Relaxed structures: amorphous C45B34N21 at 3.289 g/cm³

A learned potential made each cell by melting and quenching, and DFT then relaxed it at 0 K.

A cell of the glass, at a fixed density (B33C44N21), relaxed in r2SCAN+rVV10:
98
Lattice="8.4129 0 0 0 8.4129 0 0 0 8.4129" pbc="T T T"
N 5.07 1.559 0.027
B 3.143 4.556 0.172
B 8.146 7.328 0.191
N 1.75 3.937 0.347
B 2.116 2.496 0.358
C 5.087 6.186 0.373
C 7.902 3.516 0.477
B 6.039 7.339 0.642
B 4.617 2.84 0.864
B 6 1.134 0.994
C 1.08 1.494 0.999
C 6.859 4.425 0.961
N 3.169 0.286 1.215
C 2.591 7.306 1.258
B 0.466 0.015 1.396
N 7.263 6.884 1.408
C 8.401 2.473 1.453
N 3.288 2.451 1.61
N 3.256 4.817 1.648
B 7.753 5.554 1.678
B 4.361 5.787 1.694
N 5.641 8.372 1.688
C 7.17 1.726 1.806
C 5.804 3.727 1.831
B 1.764 4.632 1.766
B 2.393 1.252 2.044
C 1.301 7.225 2.05
C 0.782 5.719 2.228
N 3.713 6.989 2.284
B 4.269 8.407 2.291
N 7.855 0.573 2.437
B 3.019 3.553 2.454
B 6.853 7.861 2.47
N 5.288 4.993 2.61
C 6.431 2.681 2.796
C 0.434 2.733 2.896
C 1.703 3.56 3.185
B 6.388 5.683 3.297
B 2.921 6.764 3.45
C 0.306 1.242 3.462
C 1.589 7.586 3.474
C 1.701 0.688 3.587
C 7.642 3.315 3.581
C 5.381 2.084 3.705
C 7.549 4.813 3.747
C 0.476 5.453 3.742
N 6.444 7.132 3.676
C 4.614 0.752 3.792
B 4.436 4.81 3.813
N 3.311 5.628 4.104
B 5.36 7.894 4.317
C 1.41 4.391 4.39
C 0.593 6.812 4.386
B 7.94 1.34 4.799
C 5.112 2.841 4.794
C 5.303 4.303 4.946
B 7.523 7.285 4.889
N 7.869 2.789 4.968
C 2.148 0.892 5.069
C 3.724 0.975 5.12
C 6.733 4.889 5.063
C 2.414 5.268 5.138
N 4.73 7.34 5.411
N 7.394 0.25 5.485
B 0.919 3.403 5.547
C 1.473 6.524 5.559
C 6.878 6.152 5.787
C 4.431 2.14 5.862
C 2.144 7.861 5.9
C 3.679 8.117 5.908
B 7.394 3.772 5.984
B 1.814 2.043 6.114
C 4.704 4.896 6.139
C 3.206 4.723 6.317
C 5.08 6.323 6.283
N 0.324 4.369 6.598
B 0.615 5.811 6.648
C 6.946 0.523 6.846
B 3.527 3.094 6.837
B 5.663 1.695 6.984
C 6.429 3.134 7.014
B 6.734 6.28 7.225
N 8.083 1.256 7.448
N 2.623 2.026 7.449
B 5.366 4.167 7.384
C 2.025 8.01 7.417
C 3.677 8.055 7.388
C 3.088 5.668 7.543
C 4.262 6.638 7.594
B 7.555 2.513 7.744
N 6.876 7.694 7.73
B 0.782 0.503 8.134
N 4.225 3.647 8.132
B 0.529 4.388 8.102
N 0.557 6.105 8.107
B 2.054 6.655 8.169
B 3.711 0.84 8.254
C 6.17 5.245 8.29

A cell of the glass, at a fixed density (B35C46N21), relaxed in r2SCAN+rVV10:
102
Lattice="8.52 0 0 0 8.52 0 0 0 8.52" pbc="T T T"
C 2.417 0.806 0
C 0.3 7.914 0.048
C 3.034 7.991 0.057
C 4.959 5.991 0.227
B 1.891 4.333 0.32
C 1.043 0.593 0.541
C 7.605 5.858 0.637
C 7.062 3.268 0.72
N 4.795 1.698 0.76
B 3.175 2.045 0.786
C 2.425 5.734 0.804
N 6.101 8.036 0.803
C 8.493 6.932 0.928
C 7.843 2.096 0.959
C 3.806 6.194 1.05
B 6.198 6.435 1.133
B 4.862 0.262 1.406
B 7.928 4.459 1.441
C 3.573 7.8 1.416
B 5.734 2.856 1.513
N 1 4.012 1.631
B 6.754 0.115 1.927
N 4.772 3.773 1.93
C 1.246 0.206 2.006
B 7.598 1.465 2.208
N 2.653 2.336 2.169
B 4.479 5.144 2.173
B 1.941 5.212 2.189
B 0.496 7.262 2.24
C 2.484 8.212 2.377
B 1.338 2.836 2.454
C 5.691 6.144 2.592
N 5.487 0.25 2.811
B 3.677 3.25 2.789
B 8.378 0.159 2.883
N 6.619 2.28 2.94
C 7.608 4.498 2.98
N 3.175 4.781 2.988
N 1.017 6.222 3.057
B 5.03 7.396 3.129
C 6.524 5.383 3.508
B 0.298 5.117 3.605
B 5.547 1.536 3.663
C 7.493 3.199 3.676
N 0.537 2.537 3.786
B 2.594 7.907 3.89
N 4.281 2.367 3.996
N 3.985 7.127 4.1
B 3.486 5.488 4.233
C 1.562 6.825 4.254
C 8.097 8.245 4.407
B 0.556 1.147 4.512
N 2.131 0.62 4.721
B 5.789 4.544 4.673
B 3.311 1.546 4.838
C 1.083 4.746 4.842
B 6.777 5.906 4.923
C 6.821 8.339 4.945
C 6.798 3.382 4.983
C 2.181 5.714 4.983
C 6.005 0.984 5.062
B 1.243 3.291 5.082
C 0.361 7.165 5.053
N 4.414 4.72 5.166
B 4.078 3.266 5.299
C 4.636 7.515 5.359
N 2.649 2.858 5.498
B 8.42 5.51 5.529
C 4.661 0.498 5.604
C 6.196 7.161 5.554
C 6.775 2.096 5.702
C 6.946 4.625 5.776
C 8.292 1.661 5.915
B 1.795 0.321 6.143
N 0.422 2.805 6.192
C 2.617 6.065 6.345
N 0.824 7.691 6.335
C 3.844 6.911 6.434
B 4.073 5.367 6.531
N 4.403 2.771 6.818
B 2.867 2.483 6.932
C 4.623 0.474 7.024
C 6.815 7.116 7.043
N 2.314 1.133 7.139
C 0.361 5.499 7.111
C 1.402 6.538 7.076
C 6.649 2.063 7.191
C 6.557 4.646 7.223
C 7.877 1.123 7.281
B 8.052 8.098 7.255
B 0.47 3.085 7.54
C 7.433 5.8 7.646
C 4.107 7.792 7.566
B 5.148 1.716 7.72
C 5.08 4.993 7.737
C 6.919 3.351 7.827
B 4.113 3.835 7.765
N 0.867 4.409 7.78
B 5.717 7.51 8.045
N 2.89 3.293 8.348
C 0.199 1.72 8.444
B 1.866 6.892 8.502

A cell of the glass, at a fixed density (B33C44N21), relaxed in r2SCAN+rVV10:
98
Lattice="8.4129 0 0 0 8.4129 0 0 0 8.4129" pbc="T T T"
N 2.253 6.666 0.049
C 0.098 5.114 0.199
B 7.594 8.177 0.199
B 1.702 8.031 0.253
C 4.14 3.496 0.373
C 3.002 4.439 0.443
N 6.976 1.071 0.457
C 7.347 6.066 0.52
B 5.532 1.187 0.59
B 5.65 4.031 0.708
B 1.314 2.26 0.856
C 3.201 1.269 1.133
B 2.875 5.849 1.109
C 4.421 7.506 1.219
C 6.142 5.493 1.261
B 1.866 3.741 1.395
N 7.705 7.245 1.365
B 7.851 1.594 1.502
C 3.851 2.517 1.486
C 0.628 4.71 1.527
C 5.446 6.756 1.71
N 5.141 1.921 1.83
N 1.334 8.233 1.77
C 3.746 0.172 2.027
C 0.737 1.105 1.98
C 5.941 3.088 1.951
B 0.47 7.155 2.025
C 7.321 2.752 2.284
C 1.141 5.9 2.44
C 7.974 4.123 2.471
N 2.626 6.333 2.516
C 3.166 3.381 2.559
C 6.71 5.002 2.646
B 2.52 7.955 2.69
C 6.155 7.258 2.869
B 4.738 0.941 2.953
B 1.715 3.039 3.143
B 5.551 3.99 3.141
C 4.003 4.263 3.307
C 1.046 1.487 3.408
N 5.788 8.377 3.488
C 0.52 4.001 3.591
C 6.757 6.109 3.62
C 7.222 2.331 3.702
B 3.369 5.667 3.747
C 0.839 5.39 3.782
C 1.916 0.41 4.002
C 4.101 1.718 4.216
C 8.335 1.79 4.385
B 2.554 1.88 4.413
C 6.274 3.103 4.384
C 8.042 6.067 4.407
N 1.103 7.794 4.518
C 2.01 5.51 4.634
B 4.687 3.133 4.658
N 4.461 6.459 4.72
C 8.252 7.492 4.651
B 5.753 5.839 4.78
B 5.153 7.957 4.782
B 0.452 3.284 4.925
N 4.371 0.733 5.319
C 1.943 3.042 5.332
C 2.444 4.395 5.319
B 1.703 6.755 5.473
C 6.77 3.278 5.735
C 7.569 8.175 5.68
C 8.083 1.181 5.753
C 7.888 5.406 5.779
N 6.159 7.992 5.949
N 8.079 3.978 6.002
B 3.093 0.388 6.066
N 6.397 5.537 6.091
B 3.77 6.322 6.135
N 2.745 7.435 6.127
C 6.863 1.891 6.236
C 4.464 3.704 6.213
B 5.568 0.978 6.29
C 3.378 4.775 6.332
N 0.563 6.195 6.483
B 5.906 4.125 6.638
B 5.964 6.818 6.911
B 8.249 7.371 6.945
B 0.739 1.279 7.021
B 1.956 2.952 6.993
C 2.527 1.44 7.096
N 4.609 6.671 7.303
B 4.132 2.676 7.416
C 2.375 4.453 7.461
N 5.05 1.468 7.674
B 6.56 2.118 7.727
B 1.301 5.595 7.689
B 8.077 3.806 7.769
N 7.046 6.994 7.832
N 0.496 8.381 7.819
N 0.635 2.566 7.897
N 6.567 3.589 7.969
B 3.78 6.982 8.328
C 2.599 0.864 8.412

A cell of the glass, at a fixed density (B35C46N21), relaxed in r2SCAN+rVV10:
102
Lattice="8.52 0 0 0 8.52 0 0 0 8.52" pbc="T T T"
N 1.234 0.631 0.195
C 3.198 4.911 0.344
N 0.141 6.976 0.355
B 5.435 7.723 0.387
C 4.589 4.432 0.492
N 7.252 4.907 0.542
B 5.892 5.521 0.647
C 3.125 2.386 0.772
C 4.044 1.227 0.855
C 2.449 7.286 0.9
C 1.068 7.895 0.982
C 1.781 1.793 1.097
B 0.656 2.946 1.083
C 6.356 2.221 1.243
B 8.481 5.662 1.231
C 7.06 0.887 1.294
B 7.32 3.692 1.518
C 2.54 4.623 1.65
C 1.052 4.419 1.664
C 5.705 7.48 1.85
C 4.633 3.95 1.899
N 4.053 0.762 2.025
B 7.815 2.087 1.997
C 3.28 3.325 1.975
C 5.739 6.005 2.134
B 0.96 1.353 2.256
C 3.044 7.146 2.28
C 0.774 8.259 2.443
C 6.762 8.424 2.362
B 5.712 3.076 2.507
B 4.404 7.935 2.484
C 3.227 5.681 2.605
C 8.055 6.242 2.724
C 4.628 5.198 2.758
C 7.965 7.703 2.945
C 6.988 4.123 2.961
C 6.803 5.59 3.086
C 1.885 7.668 3.24
B 0.896 4.262 3.338
B 4.102 1.141 3.431
B 3.275 2.995 3.505
C 0.597 1.672 3.635
N 4.806 2.469 3.618
N 0.529 5.722 3.622
C 7.778 2.167 3.659
C 1.576 6.405 3.845
B 6.35 0.308 3.876
C 8.074 3.621 3.9
N 4.826 8.411 3.895
C 2.774 5.582 4.015
C 2.388 4.138 4.123
N 2.901 1.682 4.226
C 5.049 5.184 4.392
N 6.28 5.909 4.42
N 7.564 7.956 4.425
C 1.566 1.327 4.507
N 6.694 1.646 4.61
B 1.723 8.204 4.765
C 5.385 2.458 4.914
C 3.891 6.024 4.874
B 4.275 7.581 4.979
C 5.228 3.926 5.415
B 8.356 3.97 5.447
B 6.679 6.993 5.354
C 2.527 3.855 5.493
B 3.381 1.266 5.635
B 0.094 8.015 5.597
N 3.024 8.242 5.561
B 1.224 1.534 5.905
N 4.717 1.584 5.875
B 7.279 1.627 6.042
N 5.315 7.628 6.077
N 7.467 3.097 6.245
C 1.321 3.758 6.15
B 3.843 4.021 6.299
C 3.686 5.64 6.315
N 0.056 0.923 6.358
B 6.311 4.039 6.538
B 1.16 5.253 6.617
C 7.801 6.942 6.619
C 8.251 5.532 6.734
B 5.29 0.555 6.77
N 2.343 1.622 6.848
N 2.319 6.116 6.805
B 2.662 7.569 6.796
B 4.798 6.588 7.003
C 6.503 1.166 7.352
B 1.63 2.91 7.363
B 2.137 0.445 7.641
C 7.675 3.257 7.626
C 7.427 4.679 7.624
B 5.011 3.551 7.773
B 0.068 1.128 7.894
C 7.793 7.528 7.976
B 6.337 2.518 8.143
N 0.338 2.64 8.118
B 3.374 3.525 8.104
N 5.576 6.544 8.175
N 4.492 0.289 8.347
B 2.669 6.187 8.339
B 3.344 7.869 8.254
C 7.307 0.366 8.353

A cell of the glass, at a fixed density (B33C44N21), relaxed in r2SCAN+rVV10:
98
Lattice="8.4129 0 0 0 8.4129 0 0 0 8.4129" pbc="T T T"
C 8.272 3.906 0.024
C 2.65 7.264 0.088
C 6.848 3.62 0.195
C 6.068 4.791 0.541
B 4.043 6.821 0.508
N 0.38 7.177 0.482
B 4.209 3.023 0.581
C 7.198 1.222 0.737
C 0.243 1.673 0.804
C 7.352 7.104 0.772
N 3.387 1.851 0.941
B 1.626 6.39 0.896
C 1.824 4.79 1.02
N 4.792 8.102 0.965
N 1.335 0.785 1.133
B 4.715 4.541 1.198
C 6.867 2.587 1.323
C 0.358 4.174 1.422
B 6.748 5.828 1.572
C 7.092 8.373 1.632
N 4.123 5.854 1.685
B 4.059 0.815 1.827
B 0.894 7.895 1.758
C 8.269 2.702 1.941
B 2.266 1.664 2.013
B 5.678 2.542 2.236
B 5.7 8.314 2.204
B 2.774 5.487 2.29
C 7.985 5.108 2.384
C 4.699 3.65 2.513
C 5.382 6.033 2.518
N 1.782 6.769 2.505
C 8.106 8.171 2.615
N 5.271 1.259 2.74
N 2.093 2.841 2.837
N 2.93 0.621 2.89
B 0.548 6.033 3.117
B 3.354 3.436 3.306
N 5.411 7.268 3.295
C 5.342 4.839 3.427
C 8.193 2.437 3.492
B 2.702 7.656 3.466
B 6.884 4.775 3.637
N 2.885 4.898 3.715
B 1.219 2.793 3.992
C 7.888 8.237 3.996
C 4.2 7.455 4.129
B 5.116 1.548 4.25
B 6.589 7.383 4.234
B 3.069 1.247 4.338
C 7.761 1.259 4.411
B 7.115 3.142 4.41
N 3.931 2.515 4.463
B 1.627 4.982 4.551
B 4.177 5.078 4.616
C 0.36 6.032 4.611
C 4.267 0.355 4.834
N 2.025 7.62 4.776
C 7.344 5.678 4.877
B 0.576 7.508 4.935
N 6.481 1.878 5.012
N 1.798 1.655 5.185
N 4.057 6.482 5.187
C 1.361 3.822 5.363
C 7.04 4.331 5.415
C 6.515 6.804 5.577
B 0.399 1.259 5.685
B 2.686 6.91 5.753
C 3.731 2.876 5.863
C 4.354 4.224 6.042
C 2.24 2.855 6.055
B 0.031 3.833 6.137
C 4.403 0.532 6.209
B 5.073 6.669 6.261
C 5.894 4.312 6.442
N 0.178 8.187 6.392
B 6.833 1.958 6.64
N 8.273 2.288 6.628
B 7.34 7.482 6.633
C 4.105 1.775 6.908
N 4.829 7.982 6.914
C 2.034 6.757 7.169
N 6.162 3.153 7.298
C 3.706 4.87 7.256
N 0.219 4.768 7.355
C 1.017 7.837 7.509
C 2.072 2.735 7.572
B 1.466 5.363 7.611
B 5.971 5.616 7.608
C 4.433 5.953 7.639
C 5.156 2.288 7.893
C 6.652 7.141 7.932
C 6.24 1.127 7.961
C 2.884 1.527 7.954
B 0.561 2.564 7.978
C 5.598 8.226 8.07
C 2.05 0.263 8.292
B 2.77 4.052 8.259

A cell of the glass, at a fixed density (B35C46N21), relaxed in r2SCAN+rVV10:
102
Lattice="8.52 0 0 0 8.52 0 0 0 8.52" pbc="T T T"
B 5.503 1.487 0.069
B 2.985 7.033 0.056
C 4.385 2.775 0.218
C 3.204 5.313 0.155
B 5.174 4.062 0.646
B 1.98 4.366 0.578
N 0.711 5.218 0.744
C 4.39 7.667 0.669
C 0.071 1.523 1.037
N 2.491 1.519 1.005
N 1.924 7.339 1.02
C 7.991 2.877 1.093
B 5.224 6.446 1.066
C 3.598 2.231 1.231
C 4.254 5.302 1.215
B 7.425 0.467 1.297
N 6.069 1.199 1.423
B 0.295 4.061 1.717
B 1.321 6.228 1.733
N 5.953 3.78 1.837
B 6.744 2.499 1.93
N 6.405 6.2 1.876
B 2.412 8.374 1.858
B 1.319 1.498 2.097
C 3.943 8.17 2.067
C 1.8 3.875 2.159
B 6.715 4.884 2.276
B 7.36 7.125 2.274
C 4.913 0.767 2.433
C 4.209 2.139 2.535
N 0.163 6.668 2.586
C 2.199 5.196 2.749
C 3.728 5.479 2.746
N 7.527 8.479 2.805
B 5.23 3.253 2.929
N 1.47 0.214 3.001
C 1.79 2.662 3.034
N 7.907 4.459 3.016
C 3.922 7.006 3.257
B 0.286 7.927 3.362
C 6.932 2.22 3.544
C 3.16 2.306 3.565
B 0.009 5.622 3.593
C 5.455 0.299 3.738
B 8.029 3.174 3.791
C 6.862 0.758 3.865
C 5.245 7.361 3.878
B 4.386 4.554 3.96
C 1.469 5.33 4.077
B 2.159 0.157 4.315
B 5.98 3.152 4.448
C 2.88 7.272 4.429
N 3.129 1.205 4.457
B 1.015 2.809 4.453
C 3.652 3.306 4.562
C 5.934 6.456 4.59
C 1.84 6.468 4.796
B 4.53 0.92 4.875
C 7.351 6.319 4.908
C 1.24 4.24 5.022
C 8.287 7.433 4.98
C 5.158 5.297 5.133
N 4.869 2.431 5.158
B 7.395 0.173 5.281
B 2.475 3.531 5.516
C 6.349 4.316 5.5
C 7.544 5.1 5.544
N 1.312 0.545 5.63
B 0.489 1.728 5.607
B 2.35 1.666 5.686
C 0.901 6.868 5.879
B 3.559 7.229 5.961
N 4.463 8.451 5.963
C 0.315 4.601 6.135
C 4.417 5.866 6.414
N 6.686 0.496 6.482
B 5.078 2.701 6.571
B 1.328 8.035 6.735
C 6.092 3.754 6.803
N 0.834 5.771 6.781
B 5.561 8.129 6.916
C 8.325 2.17 6.982
C 2.823 3.843 6.966
C 2.961 1.632 7.081
C 5.544 6.586 7.106
B 3.67 0.329 7.203
B 6.753 1.729 7.211
N 2.728 7.666 7.208
C 0.302 3.575 7.277
C 3.517 5.082 7.321
C 3.827 2.774 7.381
C 6.457 5.935 7.834
N 0.336 8.462 7.849
N 1.688 3.47 7.888
C 6.352 4.459 8.04
C 0.499 1.299 8.141
B 0.266 5.871 8.084
N 4.813 0.187 8.215
B 1.924 1.887 8.163
N 7.59 6.651 8.218
B 7.711 3.677 8.366
C 7.82 7.947 8.508
